Relaxed structures: P63/mmc AuSn(10-11) on P42/mnm SnO2(100)

3 cells of AuSn(10-11) on 6 of SnO2(100), with [01-1-1] along [010]; the film is strained by +4.1% and +0.4% in the plane and −2.6% along its normal. The learned potential PET-MAD placed the film on the substrate, for up to three pairs of terminations. DFT then relaxed up to 6 Å on each side of the interface, with the rest of the substrate held and the rest of the film rigid, and the same atoms of each slab alone.

The interface (24 Au, 96 O and 72 Sn atoms), relaxed in r2SCAN+rVV10:
192
Lattice="0 9.5039 0 -9.6145 0 0 0 0 44.8" pbc="T T F"
O -6.41 1.725 7.063
O -3.206 1.725 7.063
O -0.001 1.725 7.063
O -6.41 6.477 7.063
O -3.206 6.477 7.063
O -0.001 6.477 7.063
Sn -8.013 2.321 8.098
Sn -4.808 2.321 8.098
Sn -1.603 2.321 8.098
Sn -8.013 7.073 8.098
Sn -4.808 7.073 8.098
Sn -1.603 7.073 8.098
O -6.41 3.425 8.957
O -3.205 3.425 8.957
O 0 3.425 8.957
O -6.41 8.177 8.957
O -3.205 8.177 8.957
O 0 8.177 8.957
O -8.013 0.973 9.615
O -4.809 0.973 9.615
O -1.604 0.973 9.615
O -8.013 5.725 9.615
O -4.809 5.725 9.615
O -1.604 5.725 9.615
Sn -6.411 0.005 10.499
Sn -3.206 0.005 10.499
Sn -0.001 0.005 10.499
Sn -6.411 4.757 10.499
Sn -3.206 4.757 10.499
Sn -0.001 4.757 10.499
O -8.013 3.822 11.407
O -4.809 3.822 11.407
O -1.604 3.822 11.407
O -8.013 8.574 11.407
O -4.809 8.574 11.407
O -1.604 8.574 11.407
O -6.41 1.451 11.959
O -3.205 1.451 11.959
O 0 1.451 11.959
O -6.41 6.203 11.959
O -3.205 6.203 11.959
O 0 6.203 11.959
Sn -8.012 2.376 12.871
Sn -4.807 2.376 12.871
Sn -1.602 2.376 12.871
Sn -8.012 7.128 12.871
Sn -4.807 7.128 12.871
Sn -1.602 7.128 12.871
O -6.41 3.3 13.795
O -3.205 3.3 13.795
O 0 3.3 13.795
O -6.41 8.052 13.795
O -3.205 8.052 13.795
O 0 8.052 13.795
O -8.012 0.923 14.324
O -4.807 0.923 14.324
O -1.602 0.923 14.324
O -8.012 5.676 14.324
O -4.807 5.676 14.324
O -1.602 5.676 14.324
Sn -6.41 0 15.248
Sn -3.205 0 15.248
Sn 0 0 15.248
Sn -6.41 4.752 15.248
Sn -3.205 4.752 15.248
Sn 0 4.752 15.248
O -8.012 3.828 16.171
O -4.807 3.828 16.171
O -1.602 3.828 16.171
O -8.012 8.58 16.171
O -4.807 8.58 16.171
O -1.602 8.58 16.171
O -6.41 1.452 16.7
O -3.205 1.452 16.7
O 0 1.452 16.7
O -6.41 6.204 16.7
O -3.205 6.204 16.7
O 0 6.204 16.7
Sn -8.012 2.376 17.623
Sn -4.807 2.376 17.623
Sn -1.602 2.376 17.623
Sn -8.012 7.128 17.623
Sn -4.807 7.128 17.623
Sn -1.602 7.128 17.623
O -6.41 3.3 18.547
O -3.205 3.3 18.547
O 0 3.3 18.547
O -6.41 8.052 18.547
O -3.205 8.052 18.547
O 0 8.052 18.547
O -8.012 0.923 19.076
O -4.807 0.923 19.076
O -1.602 0.923 19.076
O -8.012 5.676 19.076
O -4.807 5.676 19.076
O -1.602 5.676 19.076
Sn -6.41 0 20
Sn -3.205 0 20
Sn 0 0 20
Sn -6.41 4.752 20
Sn -3.205 4.752 20
Sn 0 4.752 20
O -8.007 3.816 20.901
O -1.605 3.811 20.878
O -4.81 3.873 20.921
O -4.81 8.539 20.919
O -1.6 8.585 20.943
O -8.013 8.582 20.953
O -9.613 1.42 21.458
O -6.378 1.474 21.455
O -3.242 1.457 21.463
O -6.443 6.166 21.488
O -3.17 6.167 21.481
O -0.003 6.173 21.517
Sn -7.997 2.352 22.347
Sn -1.622 2.372 22.325
Sn -4.803 2.505 22.389
Sn -4.808 7.028 22.361
Sn -8.025 7.133 22.421
Sn -1.588 7.146 22.401
O -0.005 3.326 23.14
O -6.452 3.357 23.32
O -3.155 3.399 23.27
O -6.37 8.023 23.287
O -3.241 8.037 23.254
O -0.002 8.071 23.408
O -4.835 1.01 23.751
O -7.981 1 23.912
O -1.617 1.019 23.865
O -8.018 5.742 23.957
O -4.8 5.69 23.954
O -1.615 5.792 23.973
Sn -3.236 0.061 24.524
Sn -6.372 -0.001 24.62
Sn -0.018 4.701 24.562
Sn -6.397 4.652 24.937
Sn -3.198 4.734 24.929
Sn -9.602 9.501 24.98
O -4.665 3.399 25.553
O -1.452 3.789 25.711
O -8.394 3.685 25.771
O -4.781 9.074 25.824
O -7.667 8.677 25.866
O -2.172 8.766 25.97
Sn -0.182 2.887 27.193
Sn -3.62 8.535 27.541
Sn -4.287 3.18 27.636
Au -3.426 5.773 27.601
Au -0.466 0.212 27.833
Sn -6.671 5.323 27.765
Sn -0.799 6.744 27.858
Sn -7.444 9.324 27.86
Au -6.785 2.403 28.053
Au -2.871 1.276 29.009
Au -9.081 4.594 29.165
Au -5.886 7.558 29.165
Sn -4.129 5.828 30.483
Sn -1.047 9.151 30.47
Au -1.251 6.277 30.63
Sn -7.456 2.713 30.669
Au -4.405 2.929 30.788
Sn -1.536 3.307 30.84
Au -7.641 9.23 30.825
Sn -4.752 0.088 30.918
Sn -7.944 6.434 30.967
Au -9.358 1.439 32.256
Au -6.153 4.607 32.256
Au -2.948 7.775 32.256
Sn -4.31 2.814 33.586
Sn -1.105 5.982 33.586
Sn -7.514 9.15 33.586
Au -1.409 3.099 33.792
Au -7.818 6.267 33.792
Au -4.613 9.435 33.792
Sn -1.751 0.257 33.916
Sn -8.161 3.425 33.916
Sn -4.956 6.593 33.916
Au -6.334 1.646 35.214
Au -3.129 4.814 35.214
Au -9.539 7.982 35.214
Sn -1.19 2.92 36.561
Sn -7.6 6.088 36.561
Sn -4.395 9.256 36.561
Au -1.563 0.098 36.803
Au -7.972 3.266 36.803
Au -4.768 6.434 36.803
Sn -8.416 0.519 37.021
Sn -5.211 3.687 37.021
Sn -2.006 6.855 37.021
Au -3.399 1.948 37.788
Au -0.195 5.116 37.788
Au -6.604 8.284 37.788

The strained slab of P63/mmc AuSn(10-11) alone (24 Au and 24 Sn atoms), relaxed in r2SCAN+rVV10:
48
Lattice="0 9.5039 0 -9.6145 0 0 0 0 24" pbc="T T F"
Sn -0.777 2.737 6.802
Sn -7.185 5.903 6.802
Sn -3.981 9.072 6.802
Au -0.119 0.129 7.337
Sn -7.075 0.562 7.31
Au -6.527 3.295 7.338
Sn -3.869 3.731 7.31
Au -3.323 6.464 7.338
Sn -0.664 6.899 7.31
Au -2.662 1.351 8.433
Au -9.072 4.519 8.432
Au -5.867 7.687 8.432
Sn -7.437 2.72 9.877
Sn -4.232 5.888 9.877
Sn -1.027 9.056 9.877
Au -4.332 3.055 10.064
Au -1.127 6.223 10.064
Au -7.537 9.391 10.064
Sn -4.626 0.172 10.177
Sn -1.421 3.34 10.177
Sn -7.831 6.508 10.177
Au -9.385 1.39 11.575
Au -6.18 4.558 11.575
Au -2.975 7.726 11.575
Sn -4.337 2.766 12.905
Sn -1.132 5.934 12.905
Sn -7.542 9.102 12.905
Au -1.436 3.051 13.111
Au -7.845 6.219 13.111
Au -4.641 9.387 13.111
Sn -1.778 0.208 13.235
Sn -8.188 3.376 13.235
Sn -4.983 6.544 13.235
Au -6.361 1.597 14.532
Au -3.157 4.765 14.532
Au -9.566 7.933 14.532
Sn -1.217 2.872 15.88
Sn -7.627 6.04 15.88
Sn -4.422 9.207 15.88
Au -1.59 0.05 16.122
Au -8 3.218 16.122
Au -4.795 6.386 16.122
Sn -8.443 0.47 16.34
Sn -5.238 3.638 16.34
Sn -2.034 6.806 16.34
Au -3.427 1.9 17.106
Au -0.222 5.068 17.106
Au -6.632 8.236 17.106

The interface (24 Au, 96 O and 72 Sn atoms), relaxed in r2SCAN+rVV10:
192
Lattice="0 9.5039 0 -9.6145 0 0 0 0 44.8" pbc="T T F"
O -6.41 1.725 7.102
O -3.206 1.725 7.102
O -0.001 1.725 7.102
O -6.41 6.477 7.102
O -3.206 6.477 7.102
O -0.001 6.477 7.102
Sn -8.013 2.321 8.136
Sn -4.808 2.321 8.136
Sn -1.603 2.321 8.136
Sn -8.013 7.073 8.136
Sn -4.808 7.073 8.136
Sn -1.603 7.073 8.136
O -6.41 3.425 8.995
O -3.205 3.425 8.995
O 0 3.425 8.995
O -6.41 8.177 8.995
O -3.205 8.177 8.995
O 0 8.177 8.995
O -8.013 0.973 9.653
O -4.809 0.973 9.653
O -1.604 0.973 9.653
O -8.013 5.725 9.653
O -4.809 5.725 9.653
O -1.604 5.725 9.653
Sn -6.411 0.005 10.538
Sn -3.206 0.005 10.538
Sn -0.001 0.005 10.538
Sn -6.411 4.757 10.538
Sn -3.206 4.757 10.538
Sn -0.001 4.757 10.538
O -8.013 3.822 11.446
O -4.809 3.822 11.446
O -1.604 3.822 11.446
O -8.013 8.574 11.446
O -4.809 8.574 11.446
O -1.604 8.574 11.446
O -6.41 1.451 11.997
O -3.205 1.451 11.997
O 0 1.451 11.997
O -6.41 6.203 11.997
O -3.205 6.203 11.997
O 0 6.203 11.997
Sn -8.012 2.376 12.91
Sn -4.807 2.376 12.91
Sn -1.602 2.376 12.91
Sn -8.012 7.128 12.91
Sn -4.807 7.128 12.91
Sn -1.602 7.128 12.91
O -6.41 3.3 13.834
O -3.205 3.3 13.834
O 0 3.3 13.834
O -6.41 8.052 13.834
O -3.205 8.052 13.834
O 0 8.052 13.834
O -8.012 0.923 14.363
O -4.807 0.923 14.363
O -1.602 0.923 14.363
O -8.012 5.676 14.363
O -4.807 5.676 14.363
O -1.602 5.676 14.363
Sn -6.41 0 15.286
Sn -3.205 0 15.286
Sn 0 0 15.286
Sn -6.41 4.752 15.286
Sn -3.205 4.752 15.286
Sn 0 4.752 15.286
O -8.012 3.828 16.21
O -4.807 3.828 16.21
O -1.602 3.828 16.21
O -8.012 8.58 16.21
O -4.807 8.58 16.21
O -1.602 8.58 16.21
O -6.41 1.452 16.738
O -3.205 1.452 16.738
O 0 1.452 16.738
O -6.41 6.204 16.738
O -3.205 6.204 16.738
O 0 6.204 16.738
Sn -8.012 2.376 17.662
Sn -4.807 2.376 17.662
Sn -1.602 2.376 17.662
Sn -8.012 7.128 17.662
Sn -4.807 7.128 17.662
Sn -1.602 7.128 17.662
O -6.41 3.3 18.586
O -3.205 3.3 18.586
O 0 3.3 18.586
O -6.41 8.052 18.586
O -3.205 8.052 18.586
O 0 8.052 18.586
O -8.012 0.923 19.114
O -4.807 0.923 19.114
O -1.602 0.923 19.114
O -8.012 5.676 19.114
O -4.807 5.676 19.114
O -1.602 5.676 19.114
Sn -6.41 0 20.038
Sn -3.205 0 20.038
Sn 0 0 20.038
Sn -6.41 4.752 20.038
Sn -3.205 4.752 20.038
Sn 0 4.752 20.038
O -1.598 3.8 20.946
O -4.811 8.561 20.918
O -1.597 8.598 20.948
O -8.009 3.821 20.979
O -4.806 3.836 20.972
O -8.008 8.575 20.953
O -9.574 1.417 21.532
O -3.229 1.413 21.532
O -9.607 6.212 21.492
O -6.43 6.18 21.509
O -3.175 6.191 21.485
O -6.403 1.433 21.555
Sn -4.803 7.104 22.341
Sn -1.588 2.313 22.383
Sn -4.819 2.412 22.449
Sn -8.022 7.144 22.424
Sn -1.578 7.173 22.389
Sn -7.984 2.396 22.482
O -3.224 8.106 23.214
O -3.153 3.309 23.292
O -0.034 3.308 23.307
O -9.605 8.12 23.34
O -6.377 8.073 23.264
O -6.384 3.393 23.399
O -1.567 5.757 23.846
O -4.748 5.824 23.926
O -8.002 1.029 24.044
O -4.799 1.02 23.977
O -1.593 1.034 24.015
O -8.042 5.756 23.957
Sn -9.592 4.708 24.727
Sn -3.161 4.764 24.657
Sn -6.412 9.431 24.737
Sn -3.179 9.428 24.716
Sn -6.359 4.836 24.973
Sn -0.007 9.39 24.998
O -8.088 3.72 25.7
O -4.631 3.972 25.732
O -7.877 8.504 25.747
O -1.737 8.469 25.695
O -4.786 8.799 25.837
O -1.571 4.362 25.948
Au -7.032 6.523 27.055
Sn -8.128 2.49 27.444
Au -0.439 0.721 27.623
Au -3.885 3.211 27.768
Sn -5.032 8.181 27.914
Sn -1.881 4.965 28.107
Au -5.804 1.388 28.364
Au -2.264 7.792 28.446
Au -8.829 4.906 28.646
Sn -9.085 7.721 28.609
Sn -2.871 1.037 28.816
Sn -6 4.625 28.759
Au -0.695 2.818 29.879
Au -7.15 9.177 29.999
Au -3.952 6.128 30.057
Sn -5.375 1.504 31.264
Sn -2.108 7.857 31.3
Sn -8.579 4.652 31.372
Au -2.445 1.233 31.533
Au -8.844 7.516 31.489
Sn -9.174 0.897 31.64
Sn -2.702 4.075 31.635
Au -5.608 4.383 31.571
Sn -5.955 7.249 31.702
Au -7.361 2.733 33.012
Au -0.951 5.901 33.012
Au -4.156 9.069 33.012
Sn -2.271 1.255 34.409
Sn -5.476 4.423 34.409
Sn -8.681 7.591 34.409
Au -9.022 1 34.526
Au -2.612 4.168 34.526
Au -5.817 7.335 34.526
Sn -6.151 0.745 34.671
Sn -9.356 3.913 34.671
Sn -2.946 7.081 34.671
Au -4.24 2.428 36.115
Au -7.445 5.596 36.115
Au -1.035 8.764 36.115
Au -5.964 0.409 37.416
Sn -8.667 0.895 37.385
Au -9.169 3.577 37.416
Sn -2.257 4.063 37.385
Au -2.759 6.745 37.416
Sn -5.462 7.231 37.385
Sn -3.139 0.255 37.702
Sn -6.344 3.422 37.702
Sn -9.549 6.59 37.702

The strained slab of P63/mmc AuSn(10-11) alone (24 Au and 24 Sn atoms), relaxed in r2SCAN+rVV10:
48
Lattice="0 9.5039 0 -9.6145 0 0 0 0 24" pbc="T T F"
Au -3.544 3.07 6.98
Au -6.749 6.238 6.979
Au -0.34 9.407 6.978
Sn -8.12 1.667 7.537
Sn -1.71 4.835 7.537
Sn -4.915 8.003 7.536
Au -5.388 1.209 7.857
Au -8.593 4.377 7.857
Au -2.183 7.545 7.857
Sn -2.572 0.851 8.108
Sn -5.777 4.019 8.107
Sn -8.981 7.188 8.107
Au -0.636 2.773 9.385
Au -3.842 5.942 9.385
Au -7.047 9.109 9.384
Sn -5.232 1.4 10.74
Sn -8.436 4.568 10.74
Sn -2.027 7.736 10.74
Au -2.337 1.096 10.875
Au -5.542 4.264 10.874
Au -8.747 7.432 10.875
Sn -9.035 0.809 11.025
Sn -2.626 3.977 11.024
Sn -5.831 7.145 11.025
Au -7.223 2.61 12.409
Au -0.814 5.778 12.409
Au -4.018 8.946 12.409
Sn -2.133 1.133 13.806
Sn -5.338 4.301 13.806
Sn -8.543 7.469 13.806
Au -8.884 0.877 13.923
Au -2.474 4.045 13.923
Au -5.679 7.213 13.923
Sn -6.014 0.622 14.068
Sn -9.218 3.79 14.068
Sn -2.809 6.958 14.068
Au -4.103 2.306 15.512
Au -7.307 5.474 15.512
Au -0.898 8.642 15.512
Au -5.826 0.287 16.813
Sn -8.529 0.772 16.782
Au -9.031 3.455 16.813
Sn -2.12 3.94 16.782
Au -2.621 6.623 16.813
Sn -5.324 7.108 16.782
Sn -3.001 0.132 17.099
Sn -6.206 3.3 17.099
Sn -9.411 6.468 17.099
